Relaxed structures from a DFT study of Ni on In's site in InAl7N8 (Cm)

They can include metastable forms and reference structures, such as a clean host or a free molecule. Learned potentials proposed many of the starting structures, and made any amorphous part.

A periodic cell (Al28In3N32Ni, charge +1, net moment 4 μB), relaxed in HSE06:
64
Lattice="-5.0701 6.3149 5.4776 5.0701 6.3149 -5.4776 -5.1002 6.3149 -5.4806" pbc="T T T"
Al -0.028 11.063 -8.235
N -0.724 9.493 -7.446
Al -2.618 9.483 -7.314
Al -2.521 12.63 -7.305
N -0.597 12.63 -7.293
Al -2.618 15.776 -7.314
Ni -5.093 6.315 -5.475
N -3.139 6.315 -5.472
N 1.904 6.315 -5.459
Al -5.109 9.442 -5.46
N -3.157 9.478 -5.455
In -0.003 9.479 -5.498
N 2.098 9.461 -5.468
In -5.096 12.63 -5.482
N -2.984 12.63 -5.468
Al -5.109 15.817 -5.46
N -3.157 15.781 -5.456
N -0.712 7.762 -4.472
N -5.694 7.886 -4.546
Al -2.623 7.878 -4.53
Al 2.569 7.868 -4.544
N -5.744 10.917 -4.474
Al -2.572 11.056 -4.511
Al -2.573 14.204 -4.511
N -5.744 14.342 -4.474
N -5.694 17.373 -4.546
N -0.671 11.184 -4.423
Al -5.099 7.882 -2.757
N -3.191 4.72 -2.711
Al -0.008 4.757 -2.716
N 1.912 4.758 -2.737
N -3.191 7.91 -2.711
Al -0.008 7.873 -2.716
N 1.912 7.872 -2.737
Al -5.104 11.032 -2.727
N -3.18 11.043 -2.701
Al 0.004 11.078 -2.657
Al -5.104 14.228 -2.727
N -3.18 14.216 -2.701
N -0.708 6.315 -1.961
N -5.794 9.452 -1.969
Al -2.502 3.161 -1.83
N -0.58 3.164 -1.822
Al -2.599 6.315 -1.832
Al -2.502 9.469 -1.83
N -0.58 9.466 -1.822
Al -7.632 12.63 -1.811
N -5.699 12.63 -1.822
Al -2.574 12.63 -1.803
N -0.655 12.63 -1.803
Al -5.069 6.315 0.005
N -3.135 6.315 0.027
In -5.073 9.465 -0.02
N -2.972 9.483 0.009
Al -5.081 12.63 -0.017
Al -7.693 11.066 0.948
Al -2.501 11.076 0.934
Al -2.524 4.727 0.963
Al -2.525 7.903 0.963
N -5.782 11.182 1.006
N -5.741 7.761 1.055
N -3.164 4.747 2.768
Al -5.066 7.867 2.821
N -3.164 7.883 2.767

A periodic cell (Al28In3N32Ni, charge +3), relaxed in DD-RSH-CAM:
64
Lattice="-5.0701 6.3149 5.4776 5.0701 6.3149 -5.4776 -5.1002 6.3149 -5.4806" pbc="T T T"
Al 0.013 11.105 -8.166
N -0.709 9.532 -7.481
Al -2.595 9.512 -7.334
Al -2.522 12.638 -7.302
N -0.59 12.64 -7.267
Al -2.595 15.768 -7.336
Ni -5.088 6.325 -5.472
N -3.285 6.324 -5.464
Al -0.088 6.324 -5.468
N 1.847 6.326 -5.458
N 2.112 9.448 -5.463
N -3.147 9.508 -5.47
In -0.026 9.498 -5.485
In -5.092 12.639 -5.479
N -2.983 12.641 -5.475
N -3.146 15.771 -5.472
N -5.654 7.783 -4.625
Al 2.47 7.857 -4.555
N -5.655 17.496 -4.625
N -0.742 7.786 -4.513
Al -2.607 7.97 -4.5
N -5.733 10.894 -4.482
Al -2.536 11.092 -4.511
Al -2.536 14.188 -4.509
N -5.733 14.386 -4.483
N -0.652 11.19 -4.398
Al -0.034 4.787 -2.759
N 1.91 4.776 -2.755
Al -0.034 7.863 -2.76
N 1.91 7.873 -2.753
N -3.181 4.726 -2.705
Al -5.057 7.86 -2.688
N -3.181 7.924 -2.706
Al -5.102 11.025 -2.731
Al 0.041 11.009 -2.69
N -3.166 11.063 -2.696
N -3.165 14.215 -2.694
Al -5.102 14.255 -2.733
N -0.702 6.325 -1.96
N -5.779 9.432 -2.003
Al -7.634 12.64 -1.906
Al -2.497 3.16 -1.819
N -0.574 3.191 -1.832
Al -2.578 6.325 -1.817
Al -2.498 9.49 -1.818
N -0.575 9.458 -1.833
N -5.725 12.64 -1.825
Al -2.675 12.638 -1.778
N -0.595 12.64 -1.651
Al 0.044 3.191 -0.048
N -3.122 6.324 0.037
In -5.095 9.467 -0.008
N -2.958 9.516 0.015
Al 0.044 9.46 -0.048
Al -5.076 6.325 0.079
Al -2.518 4.722 0.942
Al -2.518 7.927 0.942
Al -2.601 11.109 0.921
Al -7.678 10.993 0.978
N -5.813 11.178 0.966
N -5.721 7.775 1.079
N -3.152 4.745 2.76
N -3.151 7.907 2.76
Al -5.029 7.956 2.787

A periodic cell (Al28In3N32Ni, charge +2, net moment 1 μB), relaxed in DD-RSH-CAM:
64
Lattice="-5.0701 6.3149 5.4776 5.0701 6.3149 -5.4776 -5.1002 6.3149 -5.4806" pbc="T T T"
Al -0.005 11.076 -8.177
N -0.717 9.507 -7.46
Al -2.606 9.493 -7.323
Al -2.52 12.634 -7.297
N -0.593 12.634 -7.274
Al -2.606 15.776 -7.323
Al -0.06 6.319 -5.455
N 1.888 6.319 -5.458
N 2.119 9.445 -5.456
Al -5.063 9.48 -5.502
N -3.149 9.49 -5.46
In -0.016 9.483 -5.481
In -5.092 12.634 -5.476
N -2.986 12.634 -5.471
Al -5.064 15.788 -5.502
N -3.149 15.778 -5.46
N -3.163 6.319 -5.438
N -0.716 7.78 -4.493
N -5.682 7.862 -4.54
Al -2.593 7.938 -4.495
Al 2.501 7.858 -4.533
N -5.738 10.898 -4.473
Al -2.538 11.075 -4.516
Al -2.539 14.194 -4.515
N -5.739 14.37 -4.474
N -5.682 17.406 -4.541
N -0.657 11.175 -4.434
N -3.182 4.717 -2.695
Al -0.03 4.771 -2.741
N 1.905 4.767 -2.736
Al -5.074 7.877 -2.699
N -3.181 7.921 -2.695
Al -0.03 7.868 -2.741
N 1.905 7.871 -2.735
Al -5.101 11.024 -2.721
Al 0.004 11.048 -2.705
N -3.174 11.05 -2.702
Al -5.1 14.244 -2.722
N -3.174 14.217 -2.701
N -0.706 6.319 -1.952
N -5.787 9.446 -1.982
Al -7.636 12.634 -1.881
Al -2.496 3.153 -1.815
N -0.574 3.171 -1.823
Al -2.588 6.319 -1.814
Al -2.496 9.486 -1.815
N -0.574 9.467 -1.823
N -5.718 12.634 -1.812
Al -2.619 12.634 -1.808
N -0.649 12.634 -1.805
Ni -0.046 12.634 -0.065
N -3.127 6.319 0.039
In -5.086 9.47 -0.003
N -2.951 9.508 0.022
Al -5.087 6.32 0.061
Al -2.569 11.095 0.944
Al -2.525 4.721 0.955
N -5.727 7.779 1.043
Al -2.526 7.917 0.955
Al -7.663 11.015 0.983
N -5.787 11.173 0.985
N -3.165 4.747 2.764
Al -5.065 7.905 2.772
N -3.165 7.892 2.764

A periodic cell (Al28In3N32Ni, charge +1, net moment 2 μB), relaxed in DD-RSH-CAM:
64
Lattice="-5.0701 6.3149 5.4776 5.0701 6.3149 -5.4776 -5.1002 6.3149 -5.4806" pbc="T T T"
Al -0.002 11.075 -8.168
N -0.723 9.505 -7.456
Al -2.619 9.486 -7.316
Al -2.525 12.633 -7.3
N -0.598 12.634 -7.275
Al -2.605 15.776 -7.331
Al -0.052 6.316 -5.454
N 1.889 6.32 -5.456
Al -5.099 9.45 -5.467
N -3.163 9.476 -5.459
In -0.013 9.477 -5.472
N 2.109 9.46 -5.462
In -5.098 12.628 -5.478
N -2.99 12.63 -5.469
Al -5.06 15.777 -5.52
N -3.149 15.778 -5.467
Al -0.026 12.631 -5.42
N -5.7 7.846 -4.542
N -0.714 7.775 -4.493
Al -2.598 7.884 -4.528
Al 2.551 7.868 -4.543
N -5.741 10.914 -4.47
Al -2.545 11.058 -4.518
Al -2.54 14.194 -4.515
N -5.736 14.374 -4.475
N -5.719 17.355 -4.516
N -0.662 11.171 -4.434
Al -0.024 7.865 -2.753
N -3.18 4.722 -2.708
Al -0.031 4.76 -2.738
N 1.9 4.761 -2.733
Al -5.091 7.877 -2.742
N -3.186 7.913 -2.708
N 1.906 7.87 -2.739
Al -5.1 11.031 -2.721
N -3.173 11.046 -2.704
Al -0.003 11.069 -2.694
Al -5.097 14.237 -2.717
N -3.172 14.215 -2.703
N -0.709 6.318 -1.956
N -5.786 9.447 -1.985
Al -2.499 3.155 -1.817
N -0.58 3.163 -1.816
Al -2.595 6.323 -1.821
Al -2.503 9.474 -1.824
N -0.578 9.463 -1.83
Al -7.63 12.626 -1.829
N -5.704 12.635 -1.818
Al -2.591 12.628 -1.798
N -0.65 12.622 -1.789
Ni 0.022 0.037 -0.029
N -3.135 6.322 0.035
In -5.09 9.46 -0.008
N -2.963 9.494 0.017
N -8.239 12.611 0.007
Al -2.577 11.089 0.937
Al -2.526 4.727 0.957
N -5.73 7.772 1.048
Al -2.529 7.913 0.961
Al -7.649 11.049 0.951
N -5.769 11.163 0.99
N -3.166 4.744 2.761
Al -5.073 7.879 2.79
N -3.164 7.886 2.767

A periodic cell (Al28In3N32Ni, net moment 3 μB), relaxed in DD-RSH-CAM:
64
Lattice="-5.0701 6.3149 5.4776 5.0701 6.3149 -5.4776 -5.1002 6.3149 -5.4806" pbc="T T T"
Al -0.03 11.063 -8.231
N -0.719 9.495 -7.455
Al -2.613 9.483 -7.316
Al -2.515 12.63 -7.306
N -0.593 12.63 -7.28
Al -2.613 15.776 -7.316
Ni -5.1 6.315 -5.473
N -3.155 6.315 -5.478
N 1.893 6.315 -5.454
Al -5.109 9.434 -5.454
N -3.159 9.482 -5.459
In -0.01 9.477 -5.48
N 2.112 9.457 -5.467
In -5.094 12.63 -5.48
N -2.979 12.63 -5.472
Al -5.109 15.825 -5.454
N -3.159 15.777 -5.459
Al -0.05 6.315 -5.447
Al -0.025 12.63 -5.422
N -0.708 7.781 -4.485
N -5.702 7.874 -4.546
Al -2.598 7.877 -4.54
Al 2.559 7.869 -4.539
N -5.742 10.914 -4.474
Al -2.542 11.058 -4.517
Al -2.542 14.202 -4.517
N -5.742 14.346 -4.474
N -5.702 17.385 -4.546
N -0.66 11.169 -4.434
Al -5.1 7.881 -2.754
N -3.188 4.718 -2.713
Al -0.027 4.757 -2.745
N 1.903 4.759 -2.729
N -3.188 7.912 -2.714
Al -0.027 7.872 -2.745
N 1.903 7.871 -2.729
Al -5.104 11.029 -2.724
N -3.175 11.046 -2.703
Al -0.008 11.077 -2.68
Al -5.104 14.23 -2.724
N -3.175 14.214 -2.703
N -0.713 6.315 -1.962
N -5.789 9.449 -1.977
Al -2.5 3.16 -1.825
N -0.577 3.165 -1.819
Al -2.604 6.315 -1.829
Al -2.5 9.47 -1.825
N -0.578 9.464 -1.819
Al -7.629 12.63 -1.813
N -5.694 12.63 -1.817
Al -2.573 12.63 -1.796
N -0.652 12.63 -1.8
N -3.135 6.315 0.033
In -5.08 9.467 -0.002
N -2.958 9.488 0.011
Al -7.668 11.067 0.938
Al -2.511 11.076 0.938
Al -2.525 4.721 0.958
N -5.73 7.776 1.044
Al -2.525 7.908 0.958
N -5.778 11.164 0.992
N -3.165 4.746 2.766
Al -5.078 7.867 2.797
N -3.165 7.884 2.765

A periodic cell (Al28In3N32Ni, charge -1, net moment 2 μB), relaxed in DD-RSH-CAM:
64
Lattice="-5.0701 6.3149 5.4776 5.0701 6.3149 -5.4776 -5.1002 6.3149 -5.4806" pbc="T T T"
Al -0.036 11.057 -8.238
N -0.725 9.484 -7.442
Al -2.618 9.48 -7.31
Al -2.511 12.63 -7.303
N -0.593 12.629 -7.275
Al -2.618 15.78 -7.31
N -3.054 6.315 -5.476
N 1.899 6.315 -5.452
N -3.16 9.483 -5.455
In -0.003 9.468 -5.481
N 2.11 9.464 -5.471
In -5.087 12.63 -5.484
N -2.975 12.63 -5.467
N -3.161 15.777 -5.455
Al -0.051 6.315 -5.441
Al -5.118 9.425 -5.438
Al -0.03 12.63 -5.427
Al -5.119 15.834 -5.438
N -0.695 7.785 -4.473
N -5.723 7.945 -4.493
Al -2.599 7.861 -4.543
Al 2.582 7.876 -4.535
N -5.745 10.93 -4.477
Al -2.539 11.052 -4.517
N -0.658 11.157 -4.454
Al -2.539 14.208 -4.517
N -5.745 14.33 -4.477
N -5.722 17.315 -4.493
Al -5.106 7.887 -2.76
N -3.185 4.719 -2.706
Al -0.024 4.754 -2.737
N 1.9 4.76 -2.72
N -3.186 7.911 -2.706
Al -0.024 7.876 -2.737
N 1.9 7.87 -2.72
Al -5.11 11.029 -2.727
N -3.187 11.037 -2.708
Al -0.019 11.089 -2.69
Al -5.11 14.23 -2.727
N -3.186 14.223 -2.709
N -0.712 6.315 -1.959
N -5.795 9.46 -1.965
N -0.7 12.629 -1.918
Al -2.499 3.161 -1.827
N -0.579 3.163 -1.819
Al -2.606 6.315 -1.83
Al -2.5 9.469 -1.827
N -0.58 9.466 -1.819
Al -7.626 12.63 -1.798
N -5.681 12.63 -1.821
Al -2.572 12.63 -1.811
N -3.139 6.315 0.032
In -5.075 9.476 -0.004
N -2.961 9.48 0.007
Ni -0.004 12.63 -0.022
Al -7.668 11.084 0.934
Al -2.488 11.069 0.943
Al -2.525 4.724 0.959
N -5.728 7.787 1.024
Al -2.526 7.906 0.959
N -5.764 11.161 1.005
N -3.168 4.745 2.761
Al -5.089 7.856 2.787
N -3.168 7.885 2.761

A periodic cell (Al28In3N32Ni, charge -2, net moment 1 μB), relaxed in DD-RSH-CAM:
64
Lattice="-5.0701 6.3149 5.4776 5.0701 6.3149 -5.4776 -5.1002 6.3149 -5.4806" pbc="T T T"
Al -0.044 11.057 -8.21
N -0.727 9.484 -7.404
Al -2.617 9.482 -7.296
Al -2.514 12.635 -7.295
N -0.598 12.637 -7.262
Al -2.611 15.79 -7.316
N -2.974 6.326 -5.474
N 1.879 6.317 -5.453
N 2.111 9.468 -5.473
N -2.976 12.635 -5.458
In -5.087 12.652 -5.48
N -3.139 15.779 -5.456
Al -5.109 15.918 -5.463
Al -0.07 6.323 -5.445
Al -5.127 9.406 -5.435
N -3.16 9.487 -5.445
In 0 9.484 -5.446
Al -0.033 12.635 -5.41
Al 2.614 7.865 -4.552
N -0.685 7.791 -4.465
N -5.717 7.934 -4.511
Al -2.592 7.866 -4.543
N -5.736 10.94 -4.49
Al -2.527 11.058 -4.506
Al -2.535 14.219 -4.517
N -5.737 14.359 -4.488
N -0.646 11.169 -4.417
N -5.773 17.286 -4.414
Al -5.113 7.883 -2.789
N -3.188 4.727 -2.707
Al -0.025 4.761 -2.726
N 1.891 4.763 -2.702
N -3.192 7.911 -2.711
Al -0.021 7.877 -2.734
N 1.907 7.873 -2.722
Al -5.11 11.035 -2.738
N -3.193 11.04 -2.709
N -3.203 14.244 -2.718
Al -5.117 14.251 -2.732
Al -0.006 11.119 -2.593
N -0.716 6.32 -1.953
N -5.791 9.465 -1.976
N -0.755 12.691 -1.964
Al -2.504 3.166 -1.827
N -0.586 3.179 -1.821
Al -2.61 6.323 -1.831
N -0.604 9.442 -1.833
Al -2.507 9.47 -1.829
Al -7.625 12.631 -1.793
N -5.676 12.638 -1.839
Al -2.589 12.651 -1.811
Ni 0.08 12.385 -0.165
N -3.139 6.324 0.033
In -5.082 9.484 -0.016
N -2.974 9.49 0.005
Al -7.657 11.091 0.927
Al -2.515 4.728 0.953
N -5.724 7.805 1.016
Al -2.516 7.923 0.955
Al -2.501 11.079 0.954
N -5.75 11.16 1.014
N -3.142 4.752 2.746
Al -5.099 7.877 2.788
N -3.168 7.894 2.759

A periodic cell (Al28In3N32Ni, charge -3), relaxed in DD-RSH-CAM:
64
Lattice="-5.0701 6.3149 5.4776 5.0701 6.3149 -5.4776 -5.1002 6.3149 -5.4806" pbc="T T T"
Al -0.049 11.069 -8.246
N -0.724 9.502 -7.408
Al -2.609 9.496 -7.314
Al -2.507 12.639 -7.291
Al -2.609 15.781 -7.313
N -0.593 12.639 -7.249
N 2.101 9.453 -5.48
In -5.08 12.638 -5.474
N -2.969 12.638 -5.453
N -2.938 6.324 -5.375
Al -0.135 6.324 -5.432
N 1.82 6.324 -5.43
Al -5.117 9.379 -5.434
N -3.147 9.497 -5.447
In -0.005 9.492 -5.447
Al -0.033 12.638 -5.39
N -3.147 15.78 -5.446
Al -5.117 15.898 -5.434
Al -2.599 7.885 -4.511
Al 2.604 7.857 -4.544
N -5.745 7.973 -4.463
N -5.736 10.932 -4.496
Al -2.535 11.064 -4.49
Al -2.534 14.212 -4.49
N -5.735 14.345 -4.496
N -5.745 17.304 -4.463
N -0.694 7.814 -4.441
N -0.652 11.171 -4.408
Al -5.119 7.893 -2.768
N -3.193 4.72 -2.682
Al -0.02 4.755 -2.718
N 1.898 4.782 -2.704
N -3.193 7.927 -2.681
Al -0.02 7.892 -2.718
N 1.898 7.866 -2.703
Al -5.158 11.033 -2.725
N -3.244 11.032 -2.711
Al -5.158 14.244 -2.724
N -3.243 14.246 -2.712
Al 0.005 11.15 -2.581
N -0.714 6.323 -1.948
N -5.794 9.461 -1.93
N -0.898 12.638 -1.941
Al -2.509 3.153 -1.821
N -0.59 3.181 -1.807
Al -2.611 6.324 -1.825
Al -2.508 9.495 -1.822
N -0.589 9.467 -1.807
Al -7.777 12.639 -1.77
N -5.721 12.638 -1.828
Al -2.686 12.639 -1.785
N -3.136 6.324 0.032
In -5.075 9.47 0.03
N -2.969 9.509 -0.004
Al -2.508 4.708 0.939
Al -2.508 7.94 0.939
Al -2.465 11.106 0.933
Al -7.669 11.078 0.966
N -5.764 11.148 1.036
N -5.721 7.79 1.07
N -3.128 4.696 2.703
N -3.127 7.951 2.703
Al -5.063 7.812 2.898
Ni -4.71 6.326 4.912

A periodic cell (Al28In3N32Ni, charge +1, net moment 4 μB), relaxed in DD-RSH-CAM:
64
Lattice="-5.0701 6.3149 5.4776 5.0701 6.3149 -5.4776 -5.1002 6.3149 -5.4806" pbc="T T T"
Ni -0.035 12.63 -10.947
Al -0.025 11.061 -8.232
N -0.72 9.494 -7.447
Al -2.614 9.481 -7.318
Al -2.516 12.63 -7.306
N -0.594 12.63 -7.288
Al -2.614 15.779 -7.318
N -3.155 6.315 -5.473
N 1.9 6.315 -5.455
Al -5.111 9.44 -5.456
N -3.156 9.484 -5.46
In -0.003 9.482 -5.492
N 2.104 9.458 -5.464
N -2.99 12.63 -5.474
Al -5.111 15.819 -5.456
N -3.156 15.775 -5.46
N -0.715 7.761 -4.478
N -5.696 7.881 -4.545
Al -2.626 7.88 -4.535
Al 2.568 7.868 -4.538
N -5.741 10.913 -4.473
Al -2.569 11.061 -4.515
Al -2.569 14.199 -4.515
N -5.741 14.347 -4.473
N -5.696 17.378 -4.545
N -0.668 11.184 -4.424
Al -5.095 7.883 -2.754
N -3.186 4.718 -2.711
Al -0.012 4.758 -2.724
N 1.908 4.758 -2.732
N -3.186 7.912 -2.711
Al -0.011 7.872 -2.724
N 1.908 7.872 -2.732
Al -5.104 11.029 -2.728
N -3.178 11.047 -2.704
Al 0.002 11.078 -2.659
Al -5.104 14.23 -2.728
N -3.178 14.213 -2.704
N -0.707 6.315 -1.961
N -5.79 9.45 -1.969
Al -2.502 3.156 -1.827
N -0.58 3.167 -1.822
Al -2.597 6.315 -1.833
Al -2.502 9.473 -1.827
N -0.58 9.462 -1.822
Al -7.635 12.63 -1.812
N -5.7 12.63 -1.821
Al -2.572 12.63 -1.8
N -0.653 12.63 -1.799
Al -5.064 6.315 0.008
N -3.134 6.315 0.029
In -0.004 6.315 0.005
In -5.073 9.463 -0.014
N -2.966 9.486 0.014
Al -5.08 12.63 -0.02
Al -7.696 11.064 0.942
Al -2.503 11.077 0.939
Al -2.52 4.724 0.962
Al -2.52 7.906 0.963
N -5.785 11.183 1
N -5.738 7.761 1.054
N -3.166 4.747 2.764
Al -5.068 7.867 2.819
N -3.165 7.883 2.765

A periodic cell (Al28In3N32Ni, charge +3, net moment 2 μB), relaxed in HSE06:
64
Lattice="-5.0701 6.3149 5.4776 5.0701 6.3149 -5.4776 -5.1002 6.3149 -5.4806" pbc="T T T"
Al 0.004 11.094 -8.189
N -0.714 9.525 -7.463
Al -2.606 9.503 -7.329
Al -2.523 12.639 -7.303
N -0.592 12.64 -7.281
Al -2.606 15.777 -7.329
N 1.88 6.325 -5.464
Al -5.069 9.476 -5.51
N -3.15 9.497 -5.468
In -0.007 9.485 -5.502
N 2.11 9.452 -5.459
N -2.996 12.64 -5.477
Al -5.069 15.803 -5.51
N -3.15 15.782 -5.468
N -3.24 6.324 -5.447
N -5.654 7.815 -4.564
N -5.654 17.464 -4.564
N -0.735 7.781 -4.496
Al -2.628 7.94 -4.502
Al 2.511 7.858 -4.544
N -5.735 10.896 -4.479
Al -2.578 11.081 -4.517
Al -2.578 14.199 -4.517
N -5.735 14.384 -4.479
N -0.669 11.214 -4.419
N -3.179 4.725 -2.698
Al -0.018 4.775 -2.736
N 1.913 4.773 -2.747
Al -5.065 7.871 -2.712
N -3.178 7.925 -2.698
Al -0.017 7.874 -2.736
N 1.913 7.876 -2.747
Al -5.101 11.032 -2.727
N -3.173 11.06 -2.701
Al 0.024 11.057 -2.674
Al -5.101 14.247 -2.727
N -3.173 14.218 -2.701
N -0.697 6.325 -1.961
N -5.784 9.44 -1.985
Al -7.645 12.64 -1.871
Al -2.498 3.16 -1.824
N -0.575 3.175 -1.834
Al -2.576 6.325 -1.826
Al -2.498 9.49 -1.823
N -0.575 9.474 -1.834
N -5.724 12.64 -1.82
Al -2.613 12.639 -1.802
N -0.63 12.64 -1.771
Al -5.037 6.325 -0.002
N -3.116 6.325 0.031
In -0.003 6.325 0.002
In -5.077 9.479 -0.024
N -2.96 9.513 0.019
Al -5.109 12.64 -0.015
Ni -0.021 12.64 -0.026
Al -2.559 11.107 0.933
Al -2.518 4.726 0.955
Al -2.518 7.923 0.955
Al -7.698 11.024 0.976
N -5.805 11.184 0.982
N -5.739 7.751 1.058
N -3.16 4.751 2.761
Al -5.046 7.907 2.803
N -3.16 7.899 2.76
